Orthorhombic Ac2Lu2TeS5 from first principles

This crystal was built from AcLuSe3 (Cmcm; itself a constructed crystal) by replacing Se by S, then replacing 16.7% of the S by Te in an ordered pattern.

Method
The geometry is from HSE06 (our DFT code, 590 eV cutoff) under symmetry constraints. Values from r2SCAN (our DFT code) follow a separate relaxation.

Computing times, on virtual CPUs of a shared AMD EPYC server
Method | k-points | One run
HSE06 (our DFT code) | 7×7×3 | 85 s on 12 CPUs
r2SCAN (our DFT code) | 7×7×3 | 3 min on 1 CPU
r2SCAN+D3(BJ)-ATM (our DFT code) | 7×7×3 | 1.7 min on 1 CPU
TASK (VASP) | 7×7×3 | not given
One run is the wall time to compute the 10-atom cell from scratch, at fixed geometry with those k-points, plus any analysis of its bands, orbitals and charges, which differs between methods.

Spin-orbit coupling is left out of the properties listed below, though the crystal holds Ac and Te. The formation energy's elemental references include the S8 molecule.

Structure
The crystal is orthorhombic (Amm2). Its primitive cell in POSCAR format:
Ac2Lu2TeS5
1.0
2.0002 -6.4031 0
2.0002 6.4031 0
0 0 10.3156
Te S Lu Ac
1 5 2 2
Direct
0.074 0.926 0.25
0.9152 0.0848 0.75
0.6343 0.3657 0.5715
0.3615 0.6385 0.4506
0.3615 0.6385 0.0494
0.6343 0.3657 0.9285
0.9983 0.0017 0.981
0.9983 0.0017 0.519
0.7757 0.2243 0.25
0.2467 0.7533 0.75

Stability
At 0 K, PBEsol in our DFT code finds no imaginary vibration at the zone centre. Its HSE06 energy of mixing from AcLuS3 and AcLuTe3 in the Cmcm structure is +61 meV/atom.

Properties
Band gap (eV): HSE06 gives 0.92, r2SCAN gives 0.58
Formation energy (eV/atom): HSE06 gives −2.218, r2SCAN gives −2.311
Volume per atom (Å³): HSE06 gives 26.42, r2SCAN gives 26.44
Harmonic-mean electron mass (m_e): r2SCAN gives 0.461

In HSE06 the gap is indirect. PBEsol in our DFT code disagrees on the band gap, giving 0.06 eV. TASK in the program VASP disagrees on the band gap, giving 1.21 eV.